Relaxed structures from a DFT study of the reaction O-H* + HfCl4 → O-HfCl3* + HCl (first ligand exchange) on β-Si3N4(0001) with 6.0 OH and 6.0 NH per nm²

They can include metastable forms and reference structures, such as a clean host or a free molecule. Learned potentials proposed many of the starting structures, and made any amorphous part.

A slab (H36N60O9Si45), relaxed in r2SCAN+rVV10 with the first 60 atoms held:
150
Lattice="13.1581 0 0 -6.5791 11.3953 0 0 0 27.5" pbc="T T F"
H 10.907 0.976 6
H 6.859 1.361 6
H 1.971 1.461 6
H 4.328 4.775 6
H 0.28 5.159 6
H 8.55 5.26 6
H -2.251 8.573 6
H 6.859 8.958 6
H 1.971 9.058 6
H 4.546 1.866 6.36
H -0.657 2.727 6.36
H 9.269 3.005 6.359
H -2.033 5.664 6.36
H 5.922 6.525 6.36
H 2.689 6.803 6.359
H 4.546 9.463 6.36
H -0.657 10.323 6.36
H -3.89 10.602 6.359
N 8.772 0 7.197
Si 10.487 0.212 7.197
Si 7.731 1.379 7.197
Si 1.52 2.207 7.197
N -0.203 2.392 7.197
N 4.609 2.426 7.197
N 8.752 2.779 7.197
N 2.193 3.798 7.197
Si 3.908 4.011 7.197
Si 1.152 5.177 7.197
Si 8.099 6.006 7.197
N -1.97 6.225 7.197
N 6.376 6.191 7.197
N 2.173 6.577 7.197
N -4.386 7.597 7.197
Si -2.672 7.809 7.197
Si 7.731 8.975 7.197
Si 1.52 9.804 7.197
N -0.203 9.989 7.197
N 4.609 10.023 7.197
N -4.406 10.375 7.197
N 4.386 0 8.649
N 10.985 1.02 8.649
N 1.97 1.372 8.649
N 6.783 1.406 8.649
Si 5.059 1.591 8.649
Si -1.152 2.42 8.649
Si 9.251 3.586 8.649
N -2.193 3.799 8.649
N 4.406 4.818 8.649
N 0.203 5.205 8.649
N 8.549 5.171 8.649
Si -1.52 5.389 8.649
Si 5.427 6.218 8.649
Si 2.672 7.384 8.649
N 4.386 7.597 8.649
N -2.173 8.617 8.649
N 1.97 8.969 8.649
N 6.782 9.003 8.649
Si 5.059 9.188 8.649
Si -1.152 10.017 8.649
Si -3.908 11.183 8.649
N 8.772 0 10.12
Si 10.492 0.199 10.098
Si 7.74 1.391 10.098
Si 1.505 2.209 10.098
N -0.221 2.397 10.1
N 4.613 2.408 10.1
N 8.766 2.791 10.1
N 2.193 3.798 10.12
Si 3.914 3.997 10.098
Si 1.161 5.189 10.098
Si 8.084 6.008 10.098
N -1.966 6.207 10.1
N 6.358 6.196 10.1
N 2.187 6.589 10.1
N -4.386 7.597 10.119
Si -2.666 7.795 10.098
Si 7.74 8.987 10.098
Si 1.505 9.806 10.098
N -0.221 9.994 10.1
N 4.613 10.005 10.1
N -4.392 10.388 10.1
N 10.995 0.995 11.549
N 1.943 1.376 11.548
N 6.799 1.428 11.549
N 4.417 4.793 11.549
N 0.22 5.226 11.549
N 8.521 5.174 11.549
N -2.163 8.592 11.549
N 1.943 8.973 11.549
N 6.799 9.025 11.549
Si 5.078 1.587 11.564
Si -1.164 2.405 11.564
Si 9.244 3.604 11.564
Si -1.5 5.386 11.564
Si 5.414 6.204 11.564
Si 2.665 7.403 11.564
Si 5.079 9.185 11.564
Si -1.165 10.002 11.564
Si -3.914 11.201 11.564
N 4.386 0 11.663
N -2.193 3.798 11.663
N 4.386 7.597 11.663
Si 10.469 0.223 13.016
Si 7.731 1.359 13.016
Si 1.538 2.217 13.016
N -0.166 2.417 12.969
N 4.567 2.444 12.969
N 8.758 2.733 12.969
Si 3.891 4.021 13.016
Si 1.152 5.157 13.016
Si 8.116 6.016 13.016
N -2.012 6.244 12.968
N 6.412 6.218 12.969
N 2.178 6.531 12.969
Si -2.689 7.82 13.016
Si 7.73 8.955 13.016
Si 1.537 9.814 13.016
N -0.167 10.016 12.969
N 4.569 10.043 12.969
N -4.402 10.331 12.969
N 8.772 0 13.141
N 2.193 3.798 13.141
N -4.386 7.597 13.141
H 4.105 1.824 13.634
H 9.526 2.643 13.634
H -0.473 3.126 13.635
H -2.471 5.624 13.635
H 2.945 6.442 13.635
H 6.106 6.928 13.634
H 4.108 9.423 13.635
H -3.634 10.241 13.634
H -0.473 10.726 13.634
H 1.87 0.442 14.255
O 10.921 1.092 14.321
O 6.751 1.317 14.319
O 2.064 1.39 14.32
H 11.84 1.394 14.262
H 6.025 1.958 14.253
H 8.448 4.239 14.254
O 4.344 4.89 14.319
O 0.174 5.113 14.321
H 5.263 5.198 14.253
O 8.642 5.188 14.32
H -0.548 5.759 14.264
H 1.868 8.04 14.26
O -2.236 8.689 14.32
O 6.751 8.913 14.32
H -1.318 8.995 14.256
O 2.064 8.988 14.321
H 6.028 9.556 14.257

A slab (Cl4H36HfN60O9Si45), relaxed in r2SCAN+rVV10 with the first 60 atoms held:
155
Lattice="13.1581 0 0 -6.5791 11.3953 0 0 0 27.5" pbc="T T F"
H 10.907 0.976 6
H 6.859 1.361 6
H 1.971 1.461 6
H 4.328 4.775 6
H 0.28 5.159 6
H 8.55 5.26 6
H -2.251 8.573 6
H 6.859 8.958 6
H 1.971 9.058 6
H 4.546 1.866 6.36
H -0.657 2.727 6.36
H 9.269 3.005 6.359
H -2.033 5.664 6.36
H 5.922 6.525 6.36
H 2.689 6.803 6.359
H 4.546 9.463 6.36
H -0.657 10.323 6.36
H -3.89 10.602 6.359
N 8.772 0 7.197
Si 10.487 0.212 7.197
Si 7.731 1.379 7.197
Si 1.52 2.207 7.197
N -0.203 2.392 7.197
N 4.609 2.426 7.197
N 8.752 2.779 7.197
N 2.193 3.798 7.197
Si 3.908 4.011 7.197
Si 1.152 5.177 7.197
Si 8.099 6.006 7.197
N -1.97 6.225 7.197
N 6.376 6.191 7.197
N 2.173 6.577 7.197
N -4.386 7.597 7.197
Si -2.672 7.809 7.197
Si 7.731 8.975 7.197
Si 1.52 9.804 7.197
N -0.203 9.989 7.197
N 4.609 10.023 7.197
N -4.406 10.375 7.197
N 4.386 0 8.649
N 10.985 1.02 8.649
N 1.97 1.372 8.649
N 6.783 1.406 8.649
Si 5.059 1.591 8.649
Si -1.152 2.42 8.649
Si 9.251 3.586 8.649
N -2.193 3.799 8.649
N 4.406 4.818 8.649
N 0.203 5.205 8.649
N 8.549 5.171 8.649
Si -1.52 5.389 8.649
Si 5.427 6.218 8.649
Si 2.672 7.384 8.649
N 4.386 7.597 8.649
N -2.173 8.617 8.649
N 1.97 8.969 8.649
N 6.782 9.003 8.649
Si 5.059 9.188 8.649
Si -1.152 10.017 8.649
Si -3.908 11.183 8.649
Si 10.488 0.198 10.096
Si 7.743 1.392 10.096
Si 1.505 2.21 10.092
N -0.218 2.39 10.096
N 4.615 2.409 10.101
N 8.764 2.794 10.1
N 2.196 3.796 10.123
Si 3.917 3.998 10.099
Si 1.162 5.187 10.101
Si 8.083 6.008 10.099
N -1.96 6.213 10.101
N 6.357 6.199 10.1
N 2.189 6.587 10.101
N 8.768 7.597 10.111
Si -2.67 7.799 10.096
Si 7.738 8.986 10.098
Si 1.504 9.805 10.097
N -0.221 9.992 10.099
N 4.614 10.006 10.103
N -4.393 10.388 10.101
N 2.191 11.393 10.109
N 10.98 1 11.544
N 1.954 1.373 11.547
N 6.805 1.427 11.547
N 8.526 5.181 11.549
N -2.199 8.621 11.539
N 1.944 8.969 11.546
Si 5.09 1.589 11.562
Si -1.176 2.404 11.552
Si 9.247 3.613 11.564
N -2.192 3.8 11.647
N 4.418 4.795 11.551
N 0.225 5.204 11.555
Si -1.499 5.389 11.566
Si 5.42 6.209 11.568
Si 2.665 7.402 11.567
N 6.803 9.044 11.554
Si 5.08 9.195 11.574
Si -1.162 9.999 11.563
Si -3.896 11.199 11.553
N 4.394 0.003 11.661
N 4.388 7.603 11.673
N -0.163 2.413 12.928
N -1.978 6.282 12.929
Si 10.466 0.232 13.015
Si 7.74 1.362 13.011
Si 1.517 2.24 12.974
N 4.581 2.446 12.964
N 8.755 2.741 12.966
Si 3.907 4.017 13.016
Si 1.144 5.15 13.016
Si 8.137 6.025 13.021
N 6.424 6.223 12.965
N 2.176 6.52 12.969
Si -2.678 7.817 13.009
Si 7.731 8.963 13.02
Si 1.534 9.815 13.009
N -0.168 10.006 12.966
N 4.587 10.063 12.984
N -4.401 10.376 13.012
N -4.38 7.617 13.118
N 2.191 11.392 13.106
N 2.207 3.789 13.155
H 2.944 6.441 13.635
H 6.116 6.928 13.634
H -3.587 10.191 13.608
H 4.243 1.813 13.686
H 9.502 2.694 13.657
H -0.583 2.918 13.701
H 4.136 9.442 13.656
H -0.494 10.685 13.653
H -1.913 5.772 13.803
H 1.896 0.306 13.919
H 5.273 5.203 14.25
O 10.849 1.124 14.327
O 1.935 1.273 14.276
O 6.804 1.299 14.344
H 8.412 4.273 14.303
O 4.359 4.881 14.325
O 0.137 5.126 14.31
O 8.616 5.217 14.347
H 1.848 8.052 14.27
O -2.267 8.683 14.326
O 6.769 8.886 14.33
H -1.339 8.953 14.339
O 2.07 8.995 14.316
H 6.12 1.976 14.395
H 6.087 9.57 14.358
H 11.707 0.985 14.745
H 0.543 4.764 15.109
Cl 4.158 0.22 15.947
Cl 0.023 0.09 16.346
Hf 2.096 1.202 16.525
Cl 1.949 3.535 16.536
Cl 2.329 0.894 18.81

A slab (Cl4H36HfN60O9Si45), relaxed in r2SCAN+rVV10 with the first 60 atoms held:
155
Lattice="13.1581 0 0 -6.5791 11.3953 0 0 0 27.5" pbc="T T F"
H 10.907 0.976 6
H 6.859 1.361 6
H 1.971 1.461 6
H 4.328 4.775 6
H 0.28 5.159 6
H 8.55 5.26 6
H -2.251 8.573 6
H 6.859 8.958 6
H 1.971 9.058 6
H 4.546 1.866 6.36
H -0.657 2.727 6.36
H 9.269 3.005 6.359
H -2.033 5.664 6.36
H 5.922 6.525 6.36
H 2.689 6.803 6.359
H 4.546 9.463 6.36
H -0.657 10.323 6.36
H -3.89 10.602 6.359
N 8.772 0 7.197
Si 10.487 0.212 7.197
Si 7.731 1.379 7.197
Si 1.52 2.207 7.197
N -0.203 2.392 7.197
N 4.609 2.426 7.197
N 8.752 2.779 7.197
N 2.193 3.798 7.197
Si 3.908 4.011 7.197
Si 1.152 5.177 7.197
Si 8.099 6.006 7.197
N -1.97 6.225 7.197
N 6.376 6.191 7.197
N 2.173 6.577 7.197
N -4.386 7.597 7.197
Si -2.672 7.809 7.197
Si 7.731 8.975 7.197
Si 1.52 9.804 7.197
N -0.203 9.989 7.197
N 4.609 10.023 7.197
N -4.406 10.375 7.197
N 4.386 0 8.649
N 10.985 1.02 8.649
N 1.97 1.372 8.649
N 6.783 1.406 8.649
Si 5.059 1.591 8.649
Si -1.152 2.42 8.649
Si 9.251 3.586 8.649
N -2.193 3.799 8.649
N 4.406 4.818 8.649
N 0.203 5.205 8.649
N 8.549 5.171 8.649
Si -1.52 5.389 8.649
Si 5.427 6.218 8.649
Si 2.672 7.384 8.649
N 4.386 7.597 8.649
N -2.173 8.617 8.649
N 1.97 8.969 8.649
N 6.782 9.003 8.649
Si 5.059 9.188 8.649
Si -1.152 10.017 8.649
Si -3.908 11.183 8.649
Si 10.491 0.2 10.098
Si 7.74 1.386 10.098
Si 1.503 2.21 10.095
N -0.221 2.392 10.099
N 4.612 2.412 10.102
N 8.759 2.791 10.099
N 2.19 3.797 10.121
Si 3.91 4.003 10.099
Si 1.162 5.193 10.1
Si 8.082 6.008 10.095
N -1.964 6.207 10.099
N 6.357 6.199 10.1
N 2.189 6.592 10.101
N -4.385 7.596 10.111
Si -2.666 7.793 10.094
Si 7.741 8.983 10.099
Si 1.508 9.804 10.097
N -0.217 9.99 10.095
N 4.623 10.011 10.104
N -4.39 10.386 10.104
N 2.193 11.393 10.112
N 10.973 1.01 11.544
N 1.952 1.373 11.549
N 4.388 4.819 11.542
N 0.222 5.231 11.55
N 8.522 5.176 11.543
N -2.165 8.594 11.544
N 1.947 8.973 11.547
N 6.799 1.413 11.553
Si 5.078 1.594 11.568
Si -1.17 2.404 11.561
Si 9.242 3.607 11.559
Si -1.497 5.381 11.561
Si 5.409 6.212 11.563
Si 2.673 7.406 11.567
N 6.812 9.028 11.558
Si 5.089 9.202 11.577
Si -1.157 9.998 11.558
Si -3.896 11.202 11.556
N 10.962 3.799 11.656
N 4.393 7.613 11.67
N -2.183 11.39 11.653
N -0.155 2.422 12.937
N 4.577 2.474 12.933
Si 10.473 0.234 13.015
Si 7.737 1.361 13.002
Si 1.534 2.246 12.985
N 8.754 2.74 12.97
Si 3.901 4.024 13.016
Si 1.146 5.164 13.023
Si 8.117 6.025 13.004
N -2.007 6.235 12.966
N 6.416 6.221 12.962
N 2.179 6.535 12.97
Si -2.678 7.808 13.005
Si 7.735 8.96 13.024
Si 1.546 9.813 13.012
N -0.163 10.006 12.963
N 4.608 10.087 12.964
N -4.397 10.367 13.013
N 8.773 0.002 13.122
N -4.376 7.605 13.105
N 2.196 3.805 13.154
H 9.527 2.659 13.629
H -2.469 5.617 13.633
H 2.939 6.457 13.645
H -3.582 10.193 13.611
H -0.5 10.7 13.628
H -0.539 2.98 13.694
H 6.085 6.893 13.652
H 4.349 9.48 13.735
H 4.738 1.99 13.811
H 1.904 0.308 13.913
H 8.436 4.259 14.247
O 10.831 1.128 14.335
O 1.941 1.265 14.278
O 6.715 1.349 14.29
O 4.351 4.878 14.33
O 0.175 5.138 14.33
H 5.282 5.14 14.297
O 8.644 5.204 14.313
H -0.552 5.777 14.26
H 1.854 8.061 14.294
O -2.247 8.672 14.317
O 6.795 8.852 14.348
H -1.331 8.987 14.281
O 2.051 9.009 14.337
H 11.724 1.068 14.695
H 6.467 9.663 14.754
H 7.084 1.041 15.122
Cl 4.181 0.145 15.953
Cl 0.01 0.067 16.281
Hf 2.127 1.164 16.509
Cl 2.071 3.464 16.554
Cl 2.271 0.738 18.789

A slab (Cl4H36HfN60O9Si45), relaxed in r2SCAN+rVV10 with the first 60 atoms held:
155
Lattice="13.1581 0 0 -6.5791 11.3953 0 0 0 27.5" pbc="T T F"
H 10.907 0.976 6
H 6.859 1.361 6
H 1.971 1.461 6
H 4.328 4.775 6
H 0.28 5.159 6
H 8.55 5.26 6
H -2.251 8.573 6
H 6.859 8.958 6
H 1.971 9.058 6
H 4.546 1.866 6.36
H -0.657 2.727 6.36
H 9.269 3.005 6.359
H -2.033 5.664 6.36
H 5.922 6.525 6.36
H 2.689 6.803 6.359
H 4.546 9.463 6.36
H -0.657 10.323 6.36
H -3.89 10.602 6.359
N 8.772 0 7.197
Si 10.487 0.212 7.197
Si 7.731 1.379 7.197
Si 1.52 2.207 7.197
N -0.203 2.392 7.197
N 4.609 2.426 7.197
N 8.752 2.779 7.197
N 2.193 3.798 7.197
Si 3.908 4.011 7.197
Si 1.152 5.177 7.197
Si 8.099 6.006 7.197
N -1.97 6.225 7.197
N 6.376 6.191 7.197
N 2.173 6.577 7.197
N -4.386 7.597 7.197
Si -2.672 7.809 7.197
Si 7.731 8.975 7.197
Si 1.52 9.804 7.197
N -0.203 9.989 7.197
N 4.609 10.023 7.197
N -4.406 10.375 7.197
N 4.386 0 8.649
N 10.985 1.02 8.649
N 1.97 1.372 8.649
N 6.783 1.406 8.649
Si 5.059 1.591 8.649
Si -1.152 2.42 8.649
Si 9.251 3.586 8.649
N -2.193 3.799 8.649
N 4.406 4.818 8.649
N 0.203 5.205 8.649
N 8.549 5.171 8.649
Si -1.52 5.389 8.649
Si 5.427 6.218 8.649
Si 2.672 7.384 8.649
N 4.386 7.597 8.649
N -2.173 8.617 8.649
N 1.97 8.969 8.649
N 6.782 9.003 8.649
Si 5.059 9.188 8.649
Si -1.152 10.017 8.649
Si -3.908 11.183 8.649
N 8.77 0.001 10.105
Si 10.487 0.198 10.096
Si 7.742 1.392 10.099
Si 1.505 2.211 10.091
N -0.218 2.392 10.096
N 4.615 2.407 10.102
N 8.763 2.795 10.099
N 2.197 3.796 10.123
Si 3.918 3.996 10.099
Si 1.162 5.187 10.101
Si 8.082 6.005 10.099
N -1.962 6.216 10.102
N 6.356 6.196 10.1
N 2.189 6.587 10.101
N 8.765 7.596 10.114
Si -2.674 7.801 10.098
Si 7.736 8.985 10.096
Si 1.51 9.806 10.096
N -0.218 9.987 10.099
N 4.618 10.008 10.102
N -4.397 10.387 10.098
N 10.982 0.999 11.543
N 1.953 1.374 11.546
N 6.804 1.424 11.549
N -2.217 8.629 11.545
N 1.977 8.982 11.537
Si -3.896 11.2 11.545
Si 5.091 1.582 11.564
Si -1.176 2.404 11.551
Si 9.245 3.606 11.566
N -2.193 3.799 11.648
N 4.418 4.792 11.552
N 0.223 5.202 11.554
N 8.526 5.179 11.55
Si -1.5 5.387 11.565
Si 5.419 6.206 11.568
Si 2.667 7.405 11.564
N 6.802 9.041 11.553
Si 5.076 9.194 11.574
Si -1.156 9.997 11.565
N 4.391 7.6 11.674
N -2.188 11.394 11.654
N -0.162 2.411 12.928
N -1.98 6.281 12.93
N -0.146 9.969 12.929
Si 10.467 0.234 13.014
Si 7.73 1.348 13.022
Si 1.517 2.24 12.973
N 4.578 2.442 12.963
N 8.752 2.733 12.963
Si 3.907 4.014 13.017
Si 1.145 5.152 13.014
Si 8.133 6.018 13.021
N 6.422 6.219 12.967
N 2.174 6.52 12.962
Si -2.678 7.815 13.001
Si 7.729 8.962 13.015
Si 1.537 9.812 13.005
N 4.595 10.062 12.99
N -4.405 10.378 13.005
N -4.383 7.612 13.131
N 2.196 11.389 13.105
N 2.205 3.788 13.158
H 2.931 6.462 13.642
H 6.113 6.925 13.634
H 4.121 9.443 13.649
H -3.578 10.203 13.584
H 4.259 1.807 13.69
H 9.5 2.683 13.653
H -0.588 2.905 13.703
H -1.883 5.773 13.801
H -0.614 10.206 13.796
H 1.894 0.302 13.915
H 5.276 5.196 14.247
O 10.855 1.13 14.323
O 1.929 1.269 14.279
H 8.424 4.266 14.3
O 4.363 4.873 14.327
O 0.14 5.128 14.312
H 1.8 8.074 14.311
O -2.205 8.72 14.289
O 6.774 8.899 14.332
O 2.076 9.002 14.319
H 6.067 9.561 14.322
O 6.813 1.325 14.365
H 6.142 2.014 14.403
O 8.614 5.214 14.351
H 11.709 0.977 14.746
H 0.552 4.756 15.104
H -2.665 8.547 15.116
Cl 4.083 0.1 15.971
Cl -0.011 0.098 16.363
Hf 2.067 1.194 16.521
Cl 1.97 3.531 16.526
Cl 2.3 0.909 18.813

A slab (Cl4H36HfN60O9Si45), relaxed in r2SCAN+rVV10 with the first 60 atoms held:
155
Lattice="13.1581 0 0 -6.5791 11.3953 0 0 0 27.5" pbc="T T F"
H 10.907 0.976 6
H 6.859 1.361 6
H 1.971 1.461 6
H 4.328 4.775 6
H 0.28 5.159 6
H 8.55 5.26 6
H -2.251 8.573 6
H 6.859 8.958 6
H 1.971 9.058 6
H 4.546 1.866 6.36
H -0.657 2.727 6.36
H 9.268 3.005 6.359
H -2.033 5.664 6.36
H 5.922 6.525 6.36
H 2.69 6.803 6.359
H 4.546 9.463 6.36
H -0.657 10.323 6.36
H -3.89 10.602 6.359
N 8.772 0 7.197
Si 10.487 0.212 7.197
Si 7.731 1.378 7.197
Si 1.52 2.207 7.197
N -0.203 2.392 7.197
N 4.609 2.426 7.197
N 8.752 2.779 7.197
N 2.193 3.798 7.197
Si 3.908 4.011 7.197
Si 1.152 5.177 7.197
Si 8.099 6.006 7.197
N -1.97 6.225 7.197
N 6.376 6.19 7.197
N 2.173 6.577 7.197
N -4.386 7.597 7.197
Si -2.672 7.809 7.197
Si 7.731 8.975 7.197
Si 1.52 9.804 7.197
N -0.203 9.989 7.197
N 4.609 10.023 7.197
N -4.406 10.375 7.197
N 4.386 0 8.649
N 10.985 1.02 8.649
N 1.97 1.372 8.649
N 6.782 1.406 8.649
Si 5.059 1.591 8.649
Si -1.152 2.42 8.649
Si 9.251 3.586 8.649
N -2.193 3.798 8.649
N 4.406 4.818 8.649
N 0.203 5.205 8.649
N 8.549 5.171 8.649
Si -1.52 5.39 8.649
Si 5.427 6.218 8.649
Si 2.672 7.384 8.649
N 4.386 7.597 8.649
N -2.173 8.617 8.649
N 1.97 8.969 8.649
N 6.782 9.003 8.649
Si 5.059 9.188 8.649
Si -1.152 10.017 8.649
Si -3.908 11.183 8.649
Si 10.488 0.199 10.097
Si 7.74 1.389 10.097
Si 1.502 2.211 10.094
N -0.221 2.394 10.099
N 4.611 2.408 10.101
N 8.761 2.793 10.098
N 2.192 3.798 10.124
Si 3.914 3.998 10.1
Si 1.162 5.193 10.1
Si 8.082 6.009 10.095
N -1.962 6.209 10.1
N 6.356 6.199 10.101
N 2.192 6.589 10.101
N -4.385 7.597 10.111
Si -2.665 7.795 10.096
Si 7.739 8.983 10.099
Si 1.505 9.805 10.098
N -0.221 9.993 10.1
N 4.62 10.009 10.104
N -4.392 10.386 10.103
N 2.19 11.393 10.108
N 10.971 1.009 11.541
N 6.799 1.428 11.546
N 8.519 5.177 11.545
N -2.167 8.597 11.547
N 1.942 8.971 11.547
N 1.948 1.374 11.55
Si 5.083 1.589 11.564
Si -1.178 2.405 11.557
Si 9.239 3.607 11.56
N 4.414 4.796 11.552
N 0.223 5.228 11.551
Si -1.498 5.382 11.562
Si 5.413 6.21 11.567
Si 2.67 7.406 11.568
N 6.808 9.029 11.557
Si 5.084 9.201 11.578
Si -1.156 10 11.567
Si -3.902 11.201 11.555
N 10.959 3.802 11.653
N 4.391 7.608 11.671
N -2.189 11.394 11.663
N -0.168 2.424 12.935
Si 10.464 0.236 13.013
Si 7.734 1.362 13.011
Si 1.511 2.244 12.981
N 4.57 2.448 12.962
N 8.749 2.744 12.968
Si 3.896 4.02 13.021
Si 1.146 5.16 13.025
Si 8.119 6.025 13.007
N -2.007 6.238 12.967
N 6.414 6.222 12.97
N 2.183 6.524 12.965
Si -2.68 7.811 13.008
Si 7.732 8.959 13.023
Si 1.543 9.816 13.015
N -0.165 10.008 12.973
N 4.6 10.085 12.967
N -4.402 10.368 13.012
N 8.767 0.003 13.103
N -4.378 7.606 13.104
N 2.195 3.795 13.159
H 9.51 2.668 13.643
H -2.465 5.62 13.637
H 2.937 6.459 13.648
H 6.097 6.915 13.647
H -3.589 10.193 13.613
H 4.237 1.816 13.688
H -0.563 2.959 13.703
H 4.297 9.473 13.72
H -0.48 10.703 13.651
H 1.893 0.309 13.914
O 10.829 1.138 14.323
O 1.941 1.269 14.27
O 6.798 1.298 14.342
H 8.451 4.265 14.268
O 4.355 4.879 14.328
O 0.177 5.134 14.333
H 5.273 5.186 14.261
O 8.651 5.212 14.317
H -0.546 5.776 14.268
H 1.853 8.063 14.303
O -2.259 8.677 14.32
O 6.795 8.846 14.349
H -1.345 8.998 14.3
O 2.069 9.006 14.329
H 6.11 1.971 14.401
H 11.701 1.038 14.725
H 6.401 9.65 14.706
Cl 4.185 0.201 15.914
Cl 0.004 0.079 16.277
Hf 2.121 1.165 16.523
Cl 2.07 3.465 16.565
Cl 2.294 0.711 18.789

A slab (Cl3H35HfN60O9Si45), relaxed in r2SCAN+rVV10 with the first 60 atoms held:
153
Lattice="13.1581 0 0 -6.5791 11.3953 0 0 0 27.5" pbc="T T F"
H 10.907 0.976 6
H 6.859 1.361 6
H 1.971 1.461 6
H 4.328 4.775 6
H 0.28 5.159 6
H 8.55 5.26 6
H -2.251 8.573 6
H 6.859 8.958 6
H 1.971 9.058 6
H 4.546 1.866 6.36
H -0.657 2.727 6.36
H 9.269 3.005 6.359
H -2.033 5.664 6.36
H 5.922 6.525 6.36
H 2.689 6.803 6.359
H 4.546 9.463 6.36
H -0.657 10.323 6.36
H -3.89 10.602 6.359
N 8.772 0 7.197
Si 10.487 0.212 7.197
Si 7.731 1.379 7.197
Si 1.52 2.207 7.197
N -0.203 2.392 7.197
N 4.609 2.426 7.197
N 8.752 2.779 7.197
N 2.193 3.798 7.197
Si 3.908 4.011 7.197
Si 1.152 5.177 7.197
Si 8.099 6.006 7.197
N -1.97 6.225 7.197
N 6.376 6.191 7.197
N 2.173 6.577 7.197
N -4.386 7.597 7.197
Si -2.672 7.809 7.197
Si 7.731 8.975 7.197
Si 1.52 9.804 7.197
N -0.203 9.989 7.197
N 4.609 10.023 7.197
N -4.406 10.375 7.197
N 4.386 0 8.649
N 10.985 1.02 8.649
N 1.97 1.372 8.649
N 6.783 1.406 8.649
Si 5.059 1.591 8.649
Si -1.152 2.42 8.649
Si 9.251 3.586 8.649
N -2.193 3.799 8.649
N 4.406 4.818 8.649
N 0.203 5.205 8.649
N 8.549 5.171 8.649
Si -1.52 5.389 8.649
Si 5.427 6.218 8.649
Si 2.672 7.384 8.649
N 4.386 7.597 8.649
N -2.173 8.617 8.649
N 1.97 8.969 8.649
N 6.782 9.003 8.649
Si 5.059 9.188 8.649
Si -1.152 10.017 8.649
Si -3.908 11.183 8.649
N 8.772 -0.001 10.118
Si 10.492 0.198 10.098
Si 7.741 1.39 10.097
Si 1.508 2.212 10.096
N -0.219 2.394 10.102
N 4.614 2.411 10.098
N 8.768 2.789 10.099
N 2.192 3.801 10.119
Si 3.913 3.999 10.095
Si 1.159 5.191 10.097
Si 8.085 6.008 10.098
N -1.967 6.206 10.099
N 6.359 6.194 10.099
N 2.185 6.591 10.1
N -4.384 7.596 10.118
Si -2.665 7.796 10.1
Si 7.739 8.985 10.097
Si 1.502 9.806 10.098
N -0.223 9.996 10.102
N 4.613 10.005 10.099
N -4.397 10.39 10.099
N 10.995 0.994 11.55
N 6.8 1.427 11.548
N 4.413 4.799 11.543
N 0.217 5.228 11.548
N 8.521 5.171 11.548
N 1.94 8.974 11.549
N 6.794 9.002 11.54
N 1.959 1.385 11.551
Si 5.08 1.588 11.559
Si -1.165 2.402 11.565
Si 9.244 3.603 11.564
Si -1.506 5.388 11.565
Si 5.416 6.207 11.562
Si 2.664 7.406 11.563
N -2.163 8.591 11.551
Si 5.08 9.182 11.562
Si -1.17 10.003 11.567
Si -3.918 11.194 11.569
N 4.383 0.004 11.667
N -2.191 3.796 11.667
N 4.383 7.597 11.663
N -4.433 10.319 12.936
Si 10.468 0.22 13.016
Si 7.73 1.357 13.015
Si 1.538 2.226 12.995
N -0.163 2.413 12.976
N 4.575 2.462 12.958
N 8.755 2.732 12.97
Si 3.89 4.033 13.008
Si 1.147 5.167 13.012
Si 8.114 6.01 13.018
N -2.017 6.246 12.968
N 6.408 6.209 12.971
N 2.175 6.538 12.97
Si -2.697 7.828 13.023
Si 7.725 8.949 13.012
Si 1.534 9.814 13.016
N -0.168 10.017 12.969
N 4.568 10.042 12.967
N 8.771 -0.001 13.139
N 2.191 3.808 13.135
N 8.766 7.589 13.144
H 9.524 2.64 13.634
H -0.468 3.131 13.634
H -2.48 5.626 13.632
H 2.943 6.446 13.635
H 6.11 6.93 13.629
H 4.111 9.42 13.634
H -0.483 10.712 13.645
H 4.183 1.833 13.653
H -3.834 10.435 13.746
H 8.449 4.228 14.247
O 10.911 1.09 14.324
O 6.761 1.312 14.33
O 2.042 1.403 14.327
H 11.828 1.401 14.276
H 6.079 1.999 14.324
O 4.333 4.902 14.315
O 0.172 5.112 14.321
H 5.251 5.213 14.251
O 8.637 5.178 14.32
H -0.56 5.747 14.261
H 1.866 8.041 14.256
O -2.228 8.668 14.337
O 6.737 8.892 14.311
H -1.309 8.966 14.277
O 2.06 8.989 14.321
H 6.028 9.551 14.254
Hf 2.079 1.275 16.223
Cl -4.304 10.424 16.709
Cl 3.983 2.416 16.877
Cl 0.095 2.198 16.976
